Relaxed structures: 4H SiC(0001)B on P63/mmc MoTe2(0001)

4 cells of SiC(0001)B on 3 of MoTe2(0001), with [2-1-10] along [1-100]; the film is strained by −0.1% and −0.1% in the plane and +0.1% along its normal. The learned potential PET-MAD placed the film on the substrate, for up to three pairs of terminations. DFT then relaxed up to 6 Å on each side of the interface, with the rest of the substrate held and the rest of the film rigid, and the same atoms of each slab alone.

The interface (40 C, 12 Mo, 40 Si and 24 Te atoms), relaxed in r2SCAN+rVV10:
116
Lattice="0 6.1415 0 -5.3187 -3.0708 0 0 0 64.8" pbc="T T F"
Te -3.551 -2.047 6.897
Te -1.778 1.024 6.897
Te -0.005 4.094 6.897
Mo -1.78 -1.023 8.687
Mo -3.553 2.048 8.687
Mo -0.007 2.048 8.687
Te -3.552 -2.047 10.48
Te -1.779 1.024 10.48
Te -0.006 4.094 10.48
Te -1.773 -1.024 13.958
Te -3.546 2.047 13.958
Te 0 2.047 13.958
Mo -3.546 -2.047 15.754
Mo -1.773 1.024 15.754
Mo 0 4.094 15.754
Te -1.773 -1.024 17.549
Te -3.546 2.047 17.549
Te 0 2.047 17.549
Te -3.546 -2.047 21.078
Te -1.773 1.024 21.078
Te 0 4.094 21.078
Mo -1.773 -1.024 22.873
Mo -3.546 2.047 22.873
Mo 0 2.047 22.873
Te -3.546 -2.047 24.669
Te -1.773 1.024 24.669
Te 0 4.094 24.669
Te -1.747 -1.004 28.024
Te -3.521 2.066 28.047
Te -5.293 -1.005 28.253
Mo -1.915 0.927 29.905
Mo -5.312 1.246 29.904
Mo -3.335 4.027 29.904
Te -5.291 -1.004 31.445
Te -1.747 -1.004 31.813
Te -3.52 2.067 31.773
Si -5.274 -0.986 34.09
C -4.441 -2.423 35.003
C -4.442 0.453 35.002
C -1.615 2.086 35.004
C -1.726 -0.985 35.13
Si -3.499 2.086 35.4
Si -3.412 -0.984 35.736
Si -0.882 0.476 35.737
Si -0.883 3.696 35.736
C -3.498 2.086 37.432
C -3.5 -0.984 37.605
C -0.838 0.553 37.605
C -0.838 3.62 37.605
Si -1.725 -0.985 38.204
Si -4.379 0.561 38.166
Si -1.737 2.086 38.167
Si -4.379 3.611 38.166
C -4.385 -2.52 40.07
C -1.726 -0.985 40.07
C -4.385 0.551 40.07
C -1.726 2.086 40.07
Si -5.271 -0.984 40.702
Si -2.612 0.551 40.702
Si -5.271 2.087 40.702
Si -2.612 3.622 40.702
C -5.271 -0.985 42.595
C -2.612 0.551 42.595
C -5.271 2.086 42.595
C -2.612 3.621 42.595
Si -4.385 -2.52 43.22
Si -1.726 -0.985 43.22
Si -4.385 0.551 43.22
Si -1.726 2.086 43.22
C -4.386 -2.522 45.106
C -1.726 -0.987 45.106
C -4.386 0.549 45.106
C -1.726 2.084 45.106
Si -3.499 -0.986 45.739
Si -0.84 0.549 45.739
Si -3.499 2.084 45.739
Si -0.84 3.62 45.739
C -3.5 -0.986 47.631
C -0.841 0.55 47.631
C -3.5 2.085 47.631
C -0.841 3.62 47.631
Si -4.386 -2.521 48.256
Si -1.727 -0.985 48.256
Si -4.386 0.55 48.256
Si -1.727 2.086 48.256
C -4.385 -2.52 50.143
C -1.726 -0.985 50.143
C -4.385 0.551 50.143
C -1.726 2.086 50.143
Si -5.271 -0.984 50.775
Si -2.612 0.551 50.775
Si -5.271 2.087 50.775
Si -2.612 3.622 50.775
C -5.271 -0.985 52.668
C -2.612 0.551 52.668
C -5.271 2.086 52.668
C -2.612 3.621 52.668
Si -4.385 -2.52 53.293
Si -1.726 -0.985 53.293
Si -4.385 0.551 53.293
Si -1.726 2.086 53.293
C -4.382 -2.522 55.194
C -1.731 -0.99 55.193
C -4.386 0.549 55.174
C -1.729 2.089 55.193
Si -0.841 0.549 55.73
Si -3.515 -0.96 55.84
Si -3.515 2.057 55.841
Si -0.81 3.62 55.841
C -3.489 -1.001 57.703
C -0.84 0.55 57.733
C -3.49 2.101 57.704
C -0.857 3.622 57.704
Si -1.753 2.133 57.958
Si -4.332 3.622 57.958
Si -1.752 5.112 57.958

The strained slab of 4H SiC(0001)B alone (40 C and 40 Si atoms), relaxed in r2SCAN+rVV10:
80
Lattice="0 6.1415 0 -5.3187 -3.0708 0 0 0 38.4" pbc="T T F"
Si -5.265 -0.978 7.307
C -4.431 -2.424 8.2
C -4.43 0.468 8.2
C -1.616 2.092 8.2
C -1.719 -0.978 8.273
Si -3.492 2.093 8.58
Si -3.381 -0.978 8.9
Si -0.888 0.461 8.9
Si -0.888 3.724 8.9
C -3.492 2.092 10.608
C -3.498 -0.978 10.774
C -0.829 0.562 10.774
C -0.829 3.623 10.774
Si -4.372 -2.524 11.336
Si -4.373 0.567 11.336
Si -1.73 2.093 11.336
Si -1.719 -0.978 11.369
C -4.378 -2.514 13.237
C -1.718 -0.978 13.237
C -4.378 0.557 13.237
C -1.718 2.093 13.237
Si -5.264 -0.978 13.869
Si -2.605 0.558 13.869
Si -5.264 2.093 13.869
Si -2.605 3.629 13.869
C -5.264 -0.978 15.763
C -2.605 0.557 15.763
C -5.264 2.093 15.763
C -2.605 3.628 15.763
Si -4.378 -2.514 16.387
Si -1.718 -0.978 16.387
Si -4.378 0.557 16.387
Si -1.718 2.092 16.387
C -4.378 -2.515 18.273
C -1.719 -0.98 18.273
C -4.378 0.555 18.273
C -1.719 2.091 18.273
Si -3.492 -0.98 18.906
Si -0.833 0.555 18.906
Si -3.492 2.091 18.906
Si -0.833 3.626 18.906
C -3.493 -0.979 20.799
C -0.834 0.556 20.799
C -3.493 2.092 20.799
C -0.834 3.627 20.799
Si -4.379 -2.514 21.424
Si -1.72 -0.979 21.424
Si -4.379 0.557 21.424
Si -1.72 2.092 21.424
C -4.378 -2.514 23.311
C -1.718 -0.978 23.311
C -4.378 0.557 23.311
C -1.718 2.093 23.311
Si -5.264 -0.978 23.942
Si -2.605 0.558 23.942
Si -5.264 2.093 23.942
Si -2.605 3.629 23.942
C -5.264 -0.978 25.836
C -2.605 0.557 25.836
C -5.264 2.093 25.836
C -2.605 3.628 25.836
Si -4.378 -2.514 26.46
Si -1.718 -0.978 26.46
Si -4.378 0.557 26.46
Si -1.718 2.092 26.46
C -4.379 0.555 28.341
C -4.375 -2.515 28.361
C -1.724 -0.984 28.361
C -1.722 2.096 28.361
Si -0.834 0.556 28.897
Si -3.508 -0.954 29.008
Si -3.508 2.064 29.009
Si -0.803 3.627 29.008
C -3.482 -0.994 30.87
C -0.832 0.557 30.901
C -3.483 2.108 30.872
C -0.85 3.628 30.872
Si -1.746 2.14 31.126
Si -4.325 3.628 31.125
Si -1.745 5.118 31.126

The interface (40 C, 12 Mo, 40 Si and 24 Te atoms), relaxed in r2SCAN+rVV10:
116
Lattice="0 6.1415 0 -5.3187 -3.0708 0 0 0 64.8" pbc="T T F"
Te -3.551 -2.047 6.88
Te -1.778 1.024 6.88
Te -0.005 4.094 6.88
Mo -1.78 -1.023 8.67
Mo -3.553 2.048 8.67
Mo -0.007 2.048 8.67
Te -3.552 -2.047 10.464
Te -1.779 1.024 10.464
Te -0.006 4.094 10.464
Te -1.773 -1.024 13.941
Te -3.546 2.047 13.941
Te 0 2.047 13.941
Mo -3.546 -2.047 15.737
Mo -1.773 1.024 15.737
Mo 0 4.094 15.737
Te -1.773 -1.024 17.532
Te -3.546 2.047 17.532
Te 0 2.047 17.532
Te -3.546 -2.047 21.061
Te -1.773 1.024 21.061
Te 0 4.094 21.061
Mo -1.773 -1.024 22.857
Mo -3.546 2.047 22.857
Mo 0 2.047 22.857
Te -3.546 -2.047 24.652
Te -1.773 1.024 24.652
Te 0 4.094 24.652
Te -1.761 -1.012 28
Te -3.534 2.058 28.024
Te -5.307 -1.013 28.229
Mo -1.929 0.918 29.88
Mo -3.348 4.02 29.88
Mo -0.008 4.31 29.88
Te -5.306 -1.011 31.418
Te -3.534 2.059 31.748
Te -1.761 -1.012 31.79
Si -5.297 -1 34.059
C -4.465 -2.437 34.975
C -4.466 0.439 34.974
C -1.639 2.071 34.975
C -1.75 -0.999 35.114
Si -3.523 2.072 35.369
Si -3.442 -0.999 35.706
Si -0.904 0.466 35.707
Si -0.905 3.677 35.706
C -3.523 2.072 37.4
C -3.53 -0.999 37.571
C -0.861 0.542 37.572
C -0.86 3.601 37.571
Si -2.644 0.549 38.145
Si -5.282 2.072 38.145
Si -2.643 3.596 38.145
Si -5.296 -0.999 38.176
C -5.296 -0.999 40.051
C -2.637 0.536 40.051
C -5.296 2.072 40.051
C -2.637 3.607 40.051
Si -3.523 -0.999 40.676
Si -0.864 0.537 40.676
Si -3.523 2.072 40.676
Si -0.864 3.607 40.676
C -3.522 -0.998 42.563
C -0.862 0.537 42.563
C -3.522 2.072 42.563
C -0.862 3.608 42.563
Si -4.408 -2.533 43.195
Si -1.748 -0.998 43.195
Si -4.408 0.538 43.195
Si -1.748 2.073 43.195
C -4.408 -2.534 45.088
C -1.749 -0.998 45.088
C -4.408 0.537 45.088
C -1.749 2.073 45.088
Si -3.522 -0.998 45.713
Si -0.862 0.537 45.713
Si -3.522 2.072 45.713
Si -0.862 3.608 45.713
C -3.522 -1 47.599
C -0.863 0.535 47.599
C -3.522 2.071 47.599
C -0.863 3.606 47.599
Si -5.295 -1 48.232
Si -2.636 0.535 48.232
Si -5.295 2.071 48.232
Si -2.636 3.606 48.232
C -5.296 -0.999 50.124
C -2.637 0.536 50.124
C -5.296 2.072 50.124
C -2.637 3.607 50.124
Si -3.523 -0.999 50.749
Si -0.864 0.537 50.749
Si -3.523 2.072 50.749
Si -0.864 3.607 50.749
C -3.522 -0.998 52.636
C -0.862 0.537 52.636
C -3.522 2.072 52.636
C -0.862 3.608 52.636
Si -4.408 -2.533 53.268
Si -1.748 -0.998 53.268
Si -4.408 0.538 53.268
Si -1.748 2.073 53.268
C -4.407 -2.534 55.155
C -1.752 -0.997 55.172
C -4.404 0.536 55.173
C -1.752 2.068 55.173
Si -0.862 3.606 55.716
Si -3.518 -0.993 55.807
Si -0.869 0.535 55.803
Si -3.519 2.064 55.807
C -3.537 -1.027 57.69
C -0.835 0.531 57.684
C -3.536 2.09 57.692
C -0.864 3.602 57.727
Si -5.274 -1.043 57.976
Si -5.273 2.105 57.977
Si -2.679 3.603 57.975

The strained slab of 4H SiC(0001)B alone (40 C and 40 Si atoms), relaxed in r2SCAN+rVV10:
80
Lattice="0 6.1415 0 -5.3187 -3.0708 0 0 0 38.4" pbc="T T F"
Si -2.633 3.612 7.291
C -1.798 2.165 8.175
C -4.304 3.612 8.175
C -1.798 5.059 8.175
C -4.406 0.541 8.254
Si -0.86 0.541 8.551
Si -3.575 -0.899 8.874
Si -3.575 1.981 8.874
Si -0.751 3.612 8.874
C -0.86 0.541 10.579
C -3.515 -1.003 10.742
C -3.515 2.085 10.742
C -0.87 3.612 10.742
Si -5.3 -1.007 11.319
Si -2.618 0.541 11.319
Si -5.3 2.089 11.319
Si -2.633 3.612 11.348
C -5.292 -0.994 13.223
C -2.633 0.541 13.223
C -5.292 2.076 13.223
C -2.633 3.612 13.223
Si -3.519 -0.994 13.848
Si -0.86 0.541 13.848
Si -3.519 2.077 13.848
Si -0.86 3.612 13.848
C -3.518 -0.994 15.735
C -0.858 0.542 15.735
C -3.518 2.077 15.735
C -0.858 3.613 15.735
Si -4.404 -2.528 16.367
Si -1.744 -0.993 16.367
Si -4.404 0.542 16.367
Si -1.744 2.078 16.367
C -4.404 -2.529 18.26
C -1.745 -0.994 18.26
C -4.404 0.542 18.26
C -1.745 2.077 18.26
Si -3.518 -0.994 18.885
Si -0.858 0.542 18.885
Si -3.518 2.077 18.885
Si -0.858 3.613 18.885
C -3.518 -0.995 20.771
C -0.859 0.54 20.771
C -3.518 2.075 20.771
C -0.859 3.611 20.771
Si -5.291 -0.995 21.404
Si -2.632 0.54 21.404
Si -5.291 2.075 21.404
Si -2.632 3.611 21.404
C -5.292 -0.994 23.297
C -2.633 0.541 23.297
C -5.292 2.076 23.297
C -2.633 3.612 23.297
Si -3.519 -0.994 23.922
Si -0.86 0.541 23.922
Si -3.519 2.077 23.922
Si -0.86 3.612 23.922
C -3.518 -0.994 25.808
C -0.858 0.542 25.808
C -3.518 2.077 25.808
C -0.858 3.613 25.808
Si -4.404 -2.528 26.44
Si -1.744 -0.993 26.44
Si -4.404 0.542 26.44
Si -1.744 2.078 26.44
C -4.403 -2.53 28.328
C -1.748 -0.992 28.345
C -4.4 0.54 28.345
C -1.748 2.073 28.346
Si -0.858 3.611 28.888
Si -3.514 -0.988 28.98
Si -0.865 0.54 28.976
Si -3.515 2.069 28.979
C -3.533 -1.022 30.863
C -0.831 0.535 30.857
C -3.532 2.095 30.864
C -0.86 3.607 30.9
Si -5.271 -1.038 31.149
Si -5.269 2.11 31.149
Si -2.675 3.607 31.148

The interface (40 C, 12 Mo, 40 Si and 24 Te atoms), relaxed in r2SCAN+rVV10:
116
Lattice="0 6.1415 0 -5.3187 -3.0708 0 0 0 67.2" pbc="T T F"
Te -3.551 -2.047 7.572
Te -1.778 1.024 7.572
Te -0.005 4.094 7.572
Mo -1.78 -1.023 9.362
Mo -3.553 2.048 9.362
Mo -0.007 2.048 9.362
Te -3.552 -2.047 11.155
Te -1.779 1.024 11.155
Te -0.006 4.094 11.155
Te -1.773 -1.024 14.633
Te -3.546 2.047 14.633
Te 0 2.047 14.633
Mo -3.546 -2.047 16.429
Mo -1.773 1.024 16.429
Mo 0 4.094 16.429
Te -1.773 -1.024 18.224
Te -3.546 2.047 18.224
Te 0 2.047 18.224
Te -3.546 -2.047 21.753
Te -1.773 1.024 21.753
Te 0 4.094 21.753
Mo -1.773 -1.024 23.548
Mo -3.546 2.047 23.548
Mo 0 2.047 23.548
Te -3.546 -2.047 25.344
Te -1.773 1.024 25.344
Te 0 4.094 25.344
Te -5.312 -1.025 28.845
Te -3.54 2.047 28.852
Te -1.767 5.116 28.862
Mo -1.766 1.032 30.65
Mo -5.305 1.017 30.65
Mo -3.547 4.089 30.653
Te -5.312 -1.025 32.444
Te -3.538 2.043 32.437
Te -1.765 5.118 32.408
C -2.608 0.481 35.137
C -5.311 2.049 35.136
C -2.602 3.605 35.138
Si -4.316 0.65 35.695
Si -1.893 2.042 35.694
Si -4.312 3.446 35.694
Si -1.734 5.116 35.685
C -4.402 0.499 37.591
C -1.718 2.046 37.591
C -4.399 3.597 37.591
C -1.733 5.118 37.614
Si -3.497 -1.023 38.218
Si -0.851 0.504 38.218
Si -3.506 2.047 38.209
Si -0.852 3.59 38.218
C -3.508 -1.023 40.117
C -0.846 0.514 40.117
C -3.506 2.048 40.109
C -0.846 3.581 40.117
Si -4.393 0.512 40.734
Si -1.734 2.047 40.734
Si -4.393 3.583 40.734
Si -1.734 5.118 40.734
C -4.392 0.513 42.621
C -1.732 2.048 42.621
C -4.392 3.583 42.621
C -1.732 5.119 42.621
Si -5.278 -1.022 43.253
Si -2.618 0.513 43.253
Si -5.278 2.049 43.253
Si -2.618 3.584 43.253
C -5.278 -1.023 45.146
C -2.619 0.513 45.146
C -5.278 2.048 45.146
C -2.619 3.583 45.146
Si -4.391 0.513 45.771
Si -1.732 2.048 45.771
Si -4.391 3.583 45.771
Si -1.732 5.119 45.771
C -4.392 0.511 47.657
C -1.733 2.046 47.657
C -4.392 3.582 47.657
C -1.733 5.117 47.657
Si -3.506 -1.024 48.29
Si -0.846 0.511 48.29
Si -3.506 2.046 48.29
Si -0.846 3.582 48.29
C -3.507 -1.024 50.182
C -0.847 0.512 50.182
C -3.507 2.047 50.182
C -0.847 3.583 50.182
Si -4.393 0.512 50.807
Si -1.734 2.047 50.807
Si -4.393 3.583 50.807
Si -1.734 5.118 50.807
C -4.392 0.513 52.694
C -1.732 2.048 52.694
C -4.392 3.583 52.694
C -1.732 5.119 52.694
Si -5.278 -1.022 53.326
Si -2.618 0.513 53.326
Si -5.278 2.049 53.326
Si -2.618 3.584 53.326
C -5.279 -1.024 55.201
C -2.61 0.494 55.237
C -5.3 2.047 55.237
C -2.608 3.602 55.237
Si -4.397 0.505 55.788
Si -1.726 2.047 55.787
Si -4.395 3.588 55.789
Si -1.732 5.119 55.977
C -4.386 0.525 57.663
C -1.752 2.045 57.661
C -4.385 3.565 57.663
Si -3.506 2.045 57.923
C -1.734 5.116 58.147
Si -3.703 -1.026 58.502
Si -0.748 0.682 58.5
Si -0.747 3.408 58.504
C -5.275 -1.03 59.616

The strained slab of 4H SiC(0001)B alone (40 C and 40 Si atoms), relaxed in r2SCAN+rVV10:
80
Lattice="0 6.1415 0 -5.3187 -3.0708 0 0 0 38.4" pbc="T T F"
C -2.594 0.47 6.948
C -2.594 3.627 6.946
C -0.009 5.119 6.947
Si -4.264 0.735 7.484
Si -1.989 2.049 7.485
Si -4.263 3.361 7.485
Si -1.732 5.119 7.516
C -4.406 -2.534 9.378
C -4.406 0.488 9.378
C -1.705 2.048 9.378
C -1.732 5.118 9.433
Si -3.494 -1.023 10.014
Si -0.852 0.502 10.014
Si -3.505 2.048 9.99
Si -0.852 3.593 10.014
C -3.509 -1.023 11.914
C -0.844 0.516 11.914
C -3.505 2.047 11.895
C -0.844 3.579 11.915
Si -4.392 0.512 12.527
Si -1.732 2.048 12.527
Si -4.392 3.583 12.527
Si -1.732 5.118 12.527
C -4.391 0.513 14.414
C -1.731 2.048 14.414
C -4.391 3.583 14.414
C -1.731 5.119 14.414
Si -5.277 -1.022 15.046
Si -2.617 0.513 15.046
Si -5.277 2.049 15.046
Si -2.617 3.584 15.046
C -5.277 -1.023 16.939
C -2.617 0.513 16.939
C -5.277 2.048 16.939
C -2.617 3.583 16.939
Si -4.39 0.513 17.564
Si -1.731 2.048 17.564
Si -4.39 3.583 17.564
Si -1.731 5.119 17.564
C -4.391 0.511 19.45
C -1.732 2.046 19.45
C -4.391 3.582 19.45
C -1.732 5.117 19.45
Si -3.505 -1.024 20.083
Si -0.845 0.511 20.083
Si -3.505 2.046 20.083
Si -0.845 3.582 20.083
C -3.506 -1.024 21.975
C -0.846 0.512 21.975
C -3.506 2.047 21.975
C -0.846 3.583 21.975
Si -4.392 0.512 22.6
Si -1.732 2.048 22.6
Si -4.392 3.583 22.6
Si -1.732 5.118 22.6
C -4.391 0.513 24.487
C -1.731 2.048 24.487
C -4.391 3.583 24.487
C -1.731 5.119 24.487
Si -5.277 -1.022 25.119
Si -2.617 0.513 25.119
Si -5.277 2.049 25.119
Si -2.617 3.584 25.119
C -5.278 -1.024 26.994
C -2.608 0.494 27.03
C -5.298 2.047 27.03
C -2.607 3.602 27.03
Si -4.395 0.505 27.581
Si -1.725 2.047 27.58
Si -4.394 3.588 27.582
Si -1.731 5.119 27.77
C -4.385 0.525 29.456
C -1.751 2.045 29.454
C -4.384 3.565 29.456
Si -3.505 2.045 29.716
C -1.733 5.116 29.94
Si -3.702 -1.026 30.295
Si -0.747 0.682 30.293
Si -0.746 3.408 30.297
C -5.274 -1.03 31.409
